Relaxed structures: Ibam SiSe2(110) on P212121 BaSiO3(001)

3 cells of SiSe2(110) on 4 of BaSiO3(001), with [1-1-3] along [210]; the film is strained by +4.1% and −1.8% in the plane and +0.2% along its normal. The learned potential PET-MAD placed the film on the substrate, for up to three pairs of terminations. DFT then relaxed up to 6 Å on each side of the interface, with the rest of the substrate held and the rest of the film rigid, and the same atoms of each slab alone.

The interface (24 Ba, 72 O, 48 Se and 48 Si atoms), relaxed in r2SCAN+rVV10:
192
Lattice="9.1388 5.5765 0 -9.1388 5.5765 0 0 0 51.2" pbc="T T F"
O -1.097 2.272 6.822
O 3.473 2.272 6.822
O -1.097 7.848 6.822
O 3.473 7.848 6.822
Ba -3.311 3.793 7.113
Ba 1.258 3.793 7.113
Ba 5.828 3.793 7.113
Ba 1.258 9.37 7.113
O -5.672 5.154 7.609
O -1.102 5.154 7.609
O 3.467 5.154 7.609
O 8.037 5.154 7.609
Si -0.798 1.128 7.879
Si -5.368 6.704 7.879
Si -0.798 6.704 7.879
Si 3.771 6.704 7.879
O 0.84 1.173 8.26
O -3.729 6.75 8.26
O 0.84 6.75 8.26
O 5.41 6.75 8.26
O -1.443 1.515 9.389
O -6.013 7.092 9.389
O -1.443 7.092 9.389
O 3.126 7.092 9.389
Si 1.502 1.656 9.707
Si -3.067 7.233 9.707
Si 1.502 7.233 9.707
Si 6.072 7.233 9.707
O -3.364 3.227 9.896
O 1.205 3.227 9.896
O -3.364 8.803 9.896
O 1.205 8.804 9.896
Ba -5.594 4.535 10.563
Ba -1.025 4.535 10.563
Ba 3.545 4.535 10.563
Ba -1.025 10.111 10.563
O -7.98 6.241 10.912
O -3.41 6.241 10.912
O 1.159 6.241 10.912
O 5.729 6.241 10.912
O -1.158 3.43 12.946
O 3.412 3.43 12.946
O -1.158 9.006 12.946
O 3.412 9.006 12.946
Ba 1.054 1.756 13.269
Ba -3.515 7.333 13.269
Ba 1.054 7.333 13.269
Ba 5.624 7.333 13.269
O -5.74 6.024 13.857
O -1.171 6.024 13.857
O 3.398 6.024 13.857
O 7.968 6.024 13.857
Si -6.04 4.471 14.12
Si -1.471 4.471 14.12
Si 3.098 4.471 14.12
Si -1.471 10.048 14.12
O -3.093 4.358 14.489
O 1.476 4.358 14.489
O 6.045 4.358 14.489
O 1.476 9.934 14.489
O -5.378 4.007 15.578
O -0.809 4.007 15.578
O 3.761 4.007 15.578
O -0.809 9.584 15.578
Si -3.756 3.893 15.947
Si 0.814 3.893 15.947
Si 5.383 3.893 15.947
Si 0.814 9.47 15.947
O -3.456 2.341 16.21
O 1.114 2.341 16.21
O -3.456 7.917 16.21
O 1.114 7.917 16.21
Ba -1.231 1.032 16.798
Ba -5.8 6.609 16.798
Ba -1.231 6.609 16.798
Ba 3.339 6.609 16.798
O -8.012 4.935 17.121
O -3.443 4.935 17.121
O 1.127 4.935 17.121
O 5.696 4.935 17.121
O -1.152 7.723 19.106
O -1.095 2.108 19.2
O 3.418 2.09 19.192
O 3.501 7.702 19.157
Ba -3.309 3.804 19.5
Ba 1.253 3.802 19.505
Ba 5.83 3.824 19.495
Ba 1.273 9.426 19.488
O -1.083 5.149 20.134
O 3.481 5.114 20.141
O -5.63 5.104 20.218
O 8.061 5.112 20.196
Si -0.784 6.72 20.294
Si 3.8 6.676 20.347
Si -0.778 1.102 20.402
Si -5.352 6.678 20.394
O 0.854 6.875 20.554
O -3.723 6.846 20.684
O 5.418 6.78 20.712
O 0.843 1.224 20.757
O -1.411 7.243 21.744
O -1.458 1.578 21.85
O 3.111 7.154 21.787
O -5.998 7.146 21.859
Si 1.462 7.242 22.069
Si 1.504 1.652 22.245
Si 6.039 7.238 22.204
Si -3.033 7.263 22.152
O -3.406 3.225 22.397
O -3.373 8.805 22.441
O 1.186 8.797 22.353
O 1.209 3.21 22.471
Ba -5.61 4.526 22.999
Ba -1.043 4.539 22.951
Ba 3.533 4.56 22.989
Ba -1.014 10.119 22.977
O 1.083 6.096 23.101
O -3.272 6.124 23.239
O 5.706 6.17 23.333
O -7.936 6.13 23.356
Se -4.586 7.389 25.312
Se -1.357 1.78 25.354
Se 1.801 7.495 25.397
Se -1.4 9.309 26.618
Se -4.394 3.795 26.756
Se 1.65 3.796 26.752
Si -2.947 7.603 26.915
Si 0.173 7.647 26.996
Si -2.893 2.065 27.052
Si 0.143 2.082 27.079
Si 3.178 2.101 27.118
Se -1.368 5.925 27.124
Si 3.189 7.711 27.181
Se -7.477 5.996 27.508
Se 4.699 5.994 27.464
Se -4.333 7.82 28.745
Se -1.393 2.292 28.777
Se 1.572 7.828 28.829
Se -4.449 3.868 30.502
Se 1.643 3.868 30.502
Se -1.403 9.445 30.502
Se -7.495 5.817 31.733
Se -1.403 5.817 31.733
Se 4.69 5.817 31.733
Si -5.968 4.166 32.206
Si -2.93 4.166 32.205
Si 0.124 4.166 32.206
Si 3.163 4.166 32.205
Si 6.217 4.166 32.206
Si 0.117 9.742 32.205
Se -1.403 2.516 32.679
Se -4.449 8.092 32.679
Se 1.643 8.092 32.679
Se -4.447 4.458 33.91
Se 1.645 4.458 33.91
Se -1.401 10.035 33.91
Se -7.496 6.325 35.612
Se -1.403 6.325 35.612
Se 4.69 6.325 35.612
Se -1.403 2.697 36.844
Se -4.449 8.274 36.844
Se 1.644 8.274 36.844
Si 0.124 1.047 37.316
Si -5.976 6.623 37.315
Si -2.922 6.623 37.316
Si 0.117 6.623 37.315
Si 3.171 6.623 37.316
Si 6.209 6.623 37.315
Se -4.449 4.973 37.789
Se 1.643 4.973 37.789
Se 7.736 4.973 37.789
Se 1.645 1.339 39.02
Se -1.401 6.916 39.02
Se 4.691 6.915 39.02
Se -1.449 2.724 40.835
Se -4.495 8.3 40.835
Se 1.598 8.3 40.835
Se -4.496 4.542 42.296
Se 1.597 4.542 42.296
Se -1.449 10.119 42.296
Si -2.971 2.841 42.556
Si 0.071 2.843 42.556
Si 3.122 2.841 42.556
Si -2.975 8.419 42.556
Si 0.075 8.417 42.556
Si 3.118 8.419 42.556
Se 1.594 1.146 42.854
Se -1.452 6.722 42.854
Se 4.64 6.722 42.854
Se -1.449 2.984 44.266
Se 4.643 2.984 44.266
Se 1.597 8.561 44.266

The strained slab of Ibam SiSe2(110) alone (48 Se and 24 Si atoms), relaxed in r2SCAN+rVV10:
72
Lattice="9.1388 5.5765 0 -9.1388 5.5765 0 0 0 33.6" pbc="T T F"
Se -1.427 1.841 7.293
Se -4.474 7.415 7.293
Se 1.617 7.418 7.293
Se -4.475 3.69 8.719
Se 1.618 3.688 8.718
Se -1.427 9.267 8.718
Si -2.95 1.991 9.002
Si 0.093 1.991 9.004
Si 3.142 1.989 9.002
Si -2.953 7.569 9.002
Si 0.096 7.567 9.003
Si 3.14 7.569 9.002
Se -7.522 5.864 9.254
Se -1.43 5.866 9.253
Se 4.663 5.866 9.254
Se -1.428 2.125 10.721
Se -4.474 7.7 10.722
Se 1.618 7.702 10.721
Se -4.466 3.479 12.543
Se 1.627 3.479 12.543
Se -1.42 9.056 12.543
Se -7.512 5.428 13.775
Se -1.419 5.428 13.775
Se 4.673 5.428 13.775
Si -5.985 3.777 14.247
Si -2.947 3.777 14.246
Si 0.107 3.777 14.247
Si 3.146 3.777 14.246
Si -2.939 9.354 14.247
Si 0.1 9.353 14.246
Se -1.42 2.127 14.721
Se -4.466 7.703 14.721
Se 1.627 7.703 14.721
Se -4.464 4.069 15.951
Se 1.628 4.069 15.951
Se -1.418 9.646 15.951
Se -7.512 5.936 17.653
Se -1.42 5.936 17.653
Se 4.673 5.936 17.653
Se -1.419 2.308 18.885
Se -4.466 7.885 18.885
Se 1.627 7.885 18.885
Si 0.108 0.658 19.358
Si -5.993 6.234 19.356
Si -2.939 6.234 19.358
Si 0.1 6.234 19.356
Si 3.154 6.234 19.358
Si 6.192 6.234 19.356
Se -4.466 4.584 19.831
Se 1.627 4.584 19.831
Se -1.42 10.161 19.831
Se -7.511 6.527 21.061
Se -1.418 6.527 21.061
Se 4.675 6.527 21.061
Se -1.465 2.334 22.877
Se -4.512 7.911 22.877
Se 1.581 7.911 22.877
Se -4.513 4.153 24.337
Se 1.58 4.153 24.337
Se -1.466 9.73 24.337
Si -2.988 2.452 24.597
Si 0.055 2.454 24.597
Si 3.105 2.452 24.597
Si -2.992 8.03 24.597
Si 0.058 8.028 24.597
Si 3.101 8.03 24.597
Se -7.561 6.333 24.895
Se -1.469 6.333 24.895
Se 4.624 6.333 24.895
Se -1.466 2.595 26.307
Se -4.512 8.172 26.307
Se 1.58 8.172 26.307
